Relaxed structures: amorphous Al34Hf34Ta32 oxide

A learned potential made each cell by melting and quenching, and DFT then relaxed it at 0 K.

A cell of the glass, with its volume free (Al12Hf12O67Ta10), relaxed in r2SCAN+rVV10:
101
Lattice="10.9904 0 0 0 10.9904 0 0 0 10.9904" pbc="T T T"
O 1.628 3.747 0.087
O 6.561 0.324 0.206
O 8.663 3.321 0.29
O 7.789 6.232 0.323
Hf 0.279 0.25 0.393
O 8.076 9.009 0.442
Ta 9.072 7.494 0.713
O 9.582 0.768 1.138
Ta 5.655 1.962 1.068
O 10.934 9.219 1.061
O 4.107 3.176 1.24
O 4.339 9.226 1.221
Ta 3.33 10.742 1.177
O 1.785 1.281 1.379
Hf 7.954 10.738 1.516
O 5.685 6.892 1.553
Ta 2.119 3.245 1.803
O 6.458 3.804 1.819
Hf 4.919 5.027 1.909
Al 8.163 3.166 1.956
O 7.235 1.605 2.207
O 4.616 0.864 2.372
Al 5.299 8.366 2.354
O 0.622 3.956 2.604
O 9.592 7.551 2.591
Al 0.117 8.503 2.698
O 3.103 4.777 2.784
O 6.602 9.472 2.8
O 1.619 7.714 2.892
O 2.795 10.302 3.147
O 9.078 3.58 3.321
O 8.636 10.657 3.479
O 2.553 2.36 3.699
O 4.324 8.006 3.793
Al 2.658 8.672 3.818
O 0.103 9.748 3.999
O 5.236 5.235 4.162
O 7.926 6.012 4.193
Hf 3.679 0.797 4.275
Hf 10.75 3.486 4.322
O 10.689 1.52 4.532
Ta 7.101 9.893 4.635
Hf 3.413 3.978 4.742
O 4.831 2.429 4.785
O 10.923 6.814 4.856
Ta 9.956 10.873 4.944
Al 6.811 4.933 4.994
O 5.534 10.953 4.981
Ta 9.109 7.122 5.079
O 6.48 8.28 5.314
O 8.88 9.009 5.305
O 1.511 4.078 5.486
O 7.285 3.416 5.605
Hf 4.869 7.036 5.558
O 2.302 8.435 5.571
O 7.956 0.408 5.699
O 3.048 6.003 5.715
Al 1.444 6.868 5.728
Hf 6.401 1.762 5.894
O 2.847 0.034 5.958
O 9.88 4.338 5.961
O 6.277 5.889 6.449
O 3.815 3.772 6.77
O 8.848 6.588 6.834
O 10.356 0.065 6.88
Al 2.364 4.834 7.199
O 0.9 6.068 7.24
O 4.489 8.256 7.209
Ta 2.998 9.634 7.234
Ta 10.463 4.673 7.649
O 5.707 1.882 7.726
Al 7.513 5.882 7.888
O 9.823 2.805 8.21
O 1.179 3.848 8.225
O 1.565 9.006 8.235
O 6.699 4.407 8.54
O 3.477 5.443 8.531
O 3.934 10.576 8.501
Ta 9.994 0.808 8.561
Hf 4.737 3.72 8.608
Al 5.7 8.394 8.597
O 6.466 9.923 8.577
O 9.022 5.084 8.801
O 6.861 7.097 8.96
O 8.208 1.124 9.063
Hf 5.628 0.523 9.287
O 3.367 2.535 9.27
Hf 8.081 3.213 9.477
Al 1.712 2.854 9.582
O 0.517 1.531 9.719
O 10.451 10.307 9.664
Al 3.608 6.445 9.959
O 4.793 7.772 9.98
Hf 0.901 8.48 10.117
O 6.061 2.593 10.193
O 10.28 7.299 10.298
O 2.125 7.075 10.512
Al 6.16 6.693 10.686
O 4.853 5.345 10.756
O 4.263 0.801 10.913
O 2.013 10.063 10.946
